Relaxed structures: Im-3m Ta(100) on P63mc CuI(11-20)

9 cells of Ta(100) on 2 of CuI(11-20), with [010] along [1-101]; the film is strained by +4.5% and −0.3% in the plane and −2.6% along its normal. The learned potential PET-MAD placed the film on the substrate, for up to three pairs of terminations. DFT then relaxed up to 6 Å on each side of the interface, with the rest of the substrate held and the rest of the film rigid, and the same atoms of each slab alone.

The interface (Cu36I36Ta63), relaxed in r2SCAN+rVV10:
135
Lattice="6.9639 7.3022 0 -6.9639 7.3022 0 0 0 43.2" pbc="T T F"
I 1.312 2.45 7.436
I -2.161 4.864 7.445
I 1.312 9.752 7.436
I -2.161 12.166 7.445
Cu -0.021 4.194 8.72
Cu -3.51 10.418 8.698
Cu 3.454 10.418 8.698
Cu -0.021 11.496 8.72
Cu 0.102 1.648 9.495
Cu -3.382 5.674 9.495
Cu 3.582 5.674 9.495
Cu 0.102 8.95 9.495
I -5.857 6.29 9.663
I 1.107 6.29 9.663
I -2.375 8.331 9.66
I 4.588 8.331 9.66
Cu 0.1 4.87 11.517
Cu -3.384 9.737 11.523
Cu 3.58 9.737 11.523
Cu 0.1 12.172 11.517
I 1.001 2.471 11.776
I -2.482 4.836 11.773
I 4.482 4.836 11.773
I 1.001 9.774 11.776
Cu 0.002 1.217 13.805
Cu -3.48 6.085 13.805
I 0.901 6.085 13.805
Cu 3.484 6.085 13.805
I -2.581 8.519 13.805
Cu 0.002 8.519 13.805
I 4.383 8.519 13.805
I 0.901 13.387 13.805
I 0.901 2.434 15.913
I -2.581 4.868 15.913
Cu 0.002 4.868 15.913
I 4.383 4.868 15.913
Cu -3.48 9.736 15.913
I 0.901 9.736 15.913
Cu 3.484 9.736 15.913
Cu 0.002 12.17 15.913
Cu 0.002 1.217 18.021
Cu -3.48 6.085 18.021
I 0.901 6.085 18.021
Cu 3.484 6.085 18.021
I -2.581 8.519 18.021
Cu 0.002 8.519 18.021
I 4.383 8.519 18.021
I 0.901 13.387 18.021
I 0.984 2.536 19.957
I -2.516 4.873 20.073
I 4.393 4.897 20.102
I 0.931 9.728 20.104
Cu 0.005 12.156 20.124
Cu 0.076 4.983 20.235
Cu -3.392 9.73 20.173
Cu 3.518 9.747 20.15
Cu -0.108 0.967 21.643
Cu -3.531 6.392 21.861
Cu 3.441 6.21 22.141
Cu 0.04 8.445 22.179
I 0.935 13.348 22.249
I 4.441 8.582 22.3
I 0.909 6.061 22.419
I -2.497 8.663 22.354
I 1.105 2.368 23.658
I -2.639 5.096 24.04
I 1.325 9.836 24.049
I 4.606 4.9 24.051
Cu -3.79 8.795 25.135
Cu 5.3 8.76 25.112
Cu 0.723 13.804 25.131
Cu 0.703 4.311 25.251
Ta 0.712 1.626 26.448
Ta 3.169 4.137 26.422
Ta -3.79 6.335 26.44
Ta -1.722 4.09 26.505
Ta 5.299 6.385 26.474
Ta 2.887 8.924 26.464
Ta 0.719 11.245 26.481
Ta 0.716 6.569 26.613
Ta -1.51 8.872 26.572
Ta 0.729 4.039 27.934
Ta -3.915 8.902 27.894
Ta 5.342 8.893 27.898
Ta 0.73 13.78 27.887
Ta -1.6 6.467 28.012
Ta 3.036 6.477 27.97
Ta -1.591 11.327 27.998
Ta 3.008 11.321 28.005
Ta 0.729 8.932 28.063
Ta 0.713 1.584 29.541
Ta -1.582 3.975 29.6
Ta 3.019 4.006 29.601
Ta 0.731 6.423 29.59
Ta -3.974 6.497 29.58
Ta 5.394 6.509 29.56
Ta -1.651 8.911 29.588
Ta 3.088 8.894 29.593
Ta 0.712 11.408 29.599
Ta 0.715 4.031 31.236
Ta -1.606 6.465 31.236
Ta 3.036 6.465 31.236
Ta -3.928 8.899 31.236
Ta 0.715 8.899 31.236
Ta 5.358 8.899 31.236
Ta -1.606 11.334 31.236
Ta 3.036 11.334 31.236
Ta 0.715 13.768 31.236
Ta 0.715 1.596 32.865
Ta -1.606 4.03 32.865
Ta 3.037 4.03 32.865
Ta -3.927 6.464 32.865
Ta 0.715 6.464 32.865
Ta 5.358 6.464 32.865
Ta -1.606 8.898 32.865
Ta 3.037 8.898 32.865
Ta 0.715 11.333 32.865
Ta 0.711 4.028 34.51
Ta -1.61 6.462 34.51
Ta 3.033 6.462 34.51
Ta -3.931 8.896 34.51
Ta 0.711 8.896 34.51
Ta 5.354 8.896 34.51
Ta -1.61 11.33 34.51
Ta 3.033 11.33 34.51
Ta 0.711 13.764 34.51
Ta 0.71 1.594 35.897
Ta -1.611 4.028 35.897
Ta 3.031 4.028 35.897
Ta -3.932 6.462 35.897
Ta 0.71 6.462 35.897
Ta 5.353 6.462 35.897
Ta -1.611 8.896 35.897
Ta 3.031 8.896 35.897
Ta 0.71 11.33 35.897

The strained slab of Im-3m Ta(100) alone (Ta63), relaxed in r2SCAN+rVV10:
63
Lattice="6.9639 7.3022 0 -6.9639 7.3022 0 0 0 22.4" pbc="T T F"
Ta 0.724 1.629 6.506
Ta -1.598 4.064 6.506
Ta 3.045 4.063 6.506
Ta -3.919 6.498 6.506
Ta 0.723 6.498 6.506
Ta 5.367 6.498 6.506
Ta -1.598 8.931 6.506
Ta 3.045 8.932 6.506
Ta 0.724 11.366 6.506
Ta 0.724 4.064 7.909
Ta -1.597 6.498 7.909
Ta 3.045 6.498 7.909
Ta -3.919 8.932 7.909
Ta 0.724 8.932 7.909
Ta 5.367 8.932 7.909
Ta -1.597 11.366 7.909
Ta 3.045 11.366 7.909
Ta 0.724 13.8 7.909
Ta 0.725 1.63 9.542
Ta -1.597 4.064 9.542
Ta 3.046 4.064 9.541
Ta -3.918 6.498 9.542
Ta 0.725 6.498 9.542
Ta 5.367 6.498 9.541
Ta -1.597 8.932 9.542
Ta 3.046 8.932 9.542
Ta 0.725 11.366 9.542
Ta 0.725 4.064 11.197
Ta -1.596 6.498 11.197
Ta 3.046 6.498 11.197
Ta -3.918 8.932 11.197
Ta 0.725 8.932 11.197
Ta 5.368 8.932 11.197
Ta -1.596 11.366 11.197
Ta 3.046 11.366 11.197
Ta 0.725 13.8 11.197
Ta 0.725 1.629 12.827
Ta -1.596 4.063 12.827
Ta 3.047 4.063 12.827
Ta -3.917 6.497 12.827
Ta 0.725 6.497 12.827
Ta 5.368 6.497 12.827
Ta -1.596 8.931 12.827
Ta 3.047 8.931 12.827
Ta 0.725 11.365 12.827
Ta 0.721 4.061 14.472
Ta -1.6 6.495 14.472
Ta 3.043 6.495 14.472
Ta -3.921 8.929 14.472
Ta 0.721 8.929 14.472
Ta 5.364 8.929 14.472
Ta -1.6 11.363 14.472
Ta 3.043 11.363 14.472
Ta 0.721 13.797 14.472
Ta 0.72 1.626 15.859
Ta -1.601 4.06 15.859
Ta 3.041 4.06 15.859
Ta -3.922 6.494 15.859
Ta 0.72 6.494 15.859
Ta 5.363 6.494 15.859
Ta -1.601 8.928 15.859
Ta 3.041 8.928 15.859
Ta 0.72 11.362 15.859
